Relaxed structures: Im-3m K(100) on Pm-3m NdCd(100)

1 cell of K(100) on 2 of NdCd(100), with [010] along [011]; the film is strained by +1.9% and +1.9% in the plane and −2.1% along its normal. The learned potential PET-MAD placed the film on the substrate, for up to three pairs of terminations. DFT then relaxed up to 6 Å on each side of the interface, with the rest of the substrate held and the rest of the film rigid, and the same atoms of each slab alone.

The interface (8 Cd, 5 K and 8 Nd atoms), relaxed in r2SCAN+rVV10:
21
Lattice="3.8227 3.8227 0 -3.8227 3.8227 0 0 0 40.32" pbc="T T F"
Nd -0.001 3.816 7.457
Nd -0.001 7.638 7.457
Cd -1.91 5.729 9.294
Cd 1.912 5.729 9.294
Nd -0.001 3.823 11.377
Nd 3.821 3.823 11.377
Cd -1.911 1.911 13.382
Cd 1.911 1.911 13.382
Nd 0 0 15.293
Nd 0 3.823 15.293
Cd 1.909 1.916 17.202
Cd 1.914 5.729 17.201
Nd -3.817 3.819 19.108
Nd -0.003 3.825 19.146
Cd 1.907 1.921 20.955
Cd 1.92 5.722 20.956
K -3.805 3.809 23.245
K -0.006 3.83 23.549
K -0.351 0.356 27.45
K -0.35 4.173 30.043
K -0.35 0.354 32.637

The slab of Pm-3m NdCd(100) alone (8 Cd and 8 Nd atoms), relaxed in r2SCAN+rVV10:
16
Lattice="3.8227 3.8227 0 -3.8227 3.8227 0 0 0 26.88" pbc="T T F"
Nd -0.001 3.816 6.536
Nd -0.001 7.638 6.536
Cd -1.91 5.729 8.373
Cd 1.912 5.729 8.373
Nd -0.001 3.823 10.455
Nd 3.821 3.823 10.455
Cd -1.911 1.911 12.461
Cd 1.911 1.911 12.461
Nd 0 0 14.372
Nd 0 3.823 14.372
Cd -1.912 1.912 16.289
Cd -1.911 5.733 16.289
Nd -0.001 3.822 18.269
Nd 3.821 3.822 18.269
Cd 1.91 1.91 20.107
Cd 1.91 5.733 20.107

The strained slab of Im-3m K(100) alone (5 K atoms), relaxed in r2SCAN+rVV10:
5
Lattice="3.8227 3.8227 0 -3.8227 3.8227 0 0 0 24" pbc="T T F"
K -0.284 0.323 6.844
K -0.308 4.142 9.451
K -0.317 0.325 11.969
K -0.316 4.142 14.562
K -0.316 0.323 17.156

The interface (8 Cd, 5 K and 8 Nd atoms), relaxed in r2SCAN+rVV10:
21
Lattice="3.8227 3.8227 0 -3.8227 3.8227 0 0 0 40.32" pbc="T T F"
Cd -1.906 5.727 6.835
Cd 1.917 5.727 6.835
Nd 0.003 3.816 8.745
Nd 0.003 7.638 8.745
Cd -1.905 1.912 10.772
Cd -1.905 5.735 10.772
Nd 0 0 12.797
Nd 0 3.823 12.797
Cd -1.911 1.911 14.708
Cd 1.911 1.911 14.708
Nd 0.001 0.001 16.589
Nd 0.002 3.821 16.589
Cd -1.913 1.912 18.51
Cd -1.904 5.731 18.53
Nd -3.82 3.825 20.318
Nd 0.006 3.817 20.318
K -1.872 5.719 23.537
K -1.855 1.892 25.231
K -1.825 5.704 28.192
K -1.824 1.876 30.785
K -1.824 5.702 33.379
